Relaxed structures: Zr2SiC

In Zr2SiC, every Zr atom was replaced by Ti or Ta. Each began in the structure of Zr2SiC, and the atoms and the lattice relaxed within its symmetry.

Zr2SiC (P63/mmc), relaxed in LDA (VASP):
{"group": "P6_3/mmc", "cell": {"a": 3.269, "c": 13.464}, "sites": [["C", "2a", 0, 0, 0], ["Si", "2c", "1/3", "2/3", 0.25], ["Zr", "4f", "1/3", "2/3", 0.5949]]}

Zr2SiC (P63/mmc), relaxed in vdW-DF3-opt1 (Quantum ESPRESSO):
{"group": "P6_3/mmc", "cell": {"a": 3.299, "c": 13.549}, "sites": [["C", "2a", 0, 0, 0], ["Si", "2c", "1/3", "2/3", 0.25], ["Zr", "4f", "1/3", "2/3", 0.5949]]}

Ti2SiC (P63/mmc), relaxed in r2SCAN (VASP):
{"group": "P6_3/mmc", "cell": {"a": 3.051, "c": 12.791}, "sites": [["C", "2a", 0, 0, 0], ["Si", "2c", "1/3", "2/3", 0.25], ["Ti", "4f", "1/3", "2/3", 0.592]]}

Ti2SiC (P63/mmc), relaxed in PBEsol (GPAW):
{"group": "P6_3/mmc", "cell": {"a": 3.022, "c": 12.763}, "sites": [["C", "2a", 0, 0, 0], ["Si", "2c", "1/3", "2/3", 0.25], ["Ti", "4f", "1/3", "2/3", 0.5918]]}

Ti2SiC (P63/mmc), relaxed in vdW-DF3-opt1 (Quantum ESPRESSO):
{"group": "P6_3/mmc", "cell": {"a": 3.034, "c": 12.763}, "sites": [["C", "2a", 0, 0, 0], ["Si", "2c", "1/3", "2/3", 0.25], ["Ti", "4f", "1/3", "2/3", 0.5918]]}

Ta2SiC (P63/mmc), relaxed in PBEsol (GPAW):
{"group": "P6_3/mmc", "cell": {"a": 3.188, "c": 12.34}, "sites": [["C", "2a", 0, 0, 0], ["Si", "2c", "1/3", "2/3", 0.25], ["Ta", "4f", "1/3", "2/3", 0.5963]]}

Ta2SiC (P63/mmc), relaxed in LDA (VASP):
{"group": "P6_3/mmc", "cell": {"a": 3.175, "c": 12.255}, "sites": [["C", "2a", 0, 0, 0], ["Si", "2c", "1/3", "2/3", 0.25], ["Ta", "4f", "1/3", "2/3", 0.5965]]}

Ta2SiC (P63/mmc), relaxed in vdW-DF3-opt1 (Quantum ESPRESSO):
{"group": "P6_3/mmc", "cell": {"a": 3.202, "c": 12.304}, "sites": [["C", "2a", 0, 0, 0], ["Si", "2c", "1/3", "2/3", 0.25], ["Ta", "4f", "1/3", "2/3", 0.5966]]}

Ta2SiC (P63/mmc), held on the lattice of Zr2SiC, relaxed in r2SCAN (VASP):
{"group": "P6_3/mmc", "cell": {"a": 3.325, "c": 13.557}, "sites": [["C", "2a", 0, 0, 0], ["Si", "2c", "1/3", "2/3", 0.25], ["Ta", "4f", "1/3", "2/3", 0.589]]}

Ta2SiC (P63/mmc), held on the lattice of Zr2SiC, relaxed in PBEsol (GPAW):
{"group": "P6_3/mmc", "cell": {"a": 3.279, "c": 13.527}, "sites": [["C", "2a", 0, 0, 0], ["Si", "2c", "1/3", "2/3", 0.25], ["Ta", "4f", "1/3", "2/3", 0.5894]]}

Ta2SiC (P63/mmc), held on the lattice of Zr2SiC, relaxed in vdW-DF3-opt1 (Quantum ESPRESSO):
{"group": "P6_3/mmc", "cell": {"a": 3.299, "c": 13.549}, "sites": [["C", "2a", 0, 0, 0], ["Si", "2c", "1/3", "2/3", 0.25], ["Ta", "4f", "1/3", "2/3", 0.5891]]}
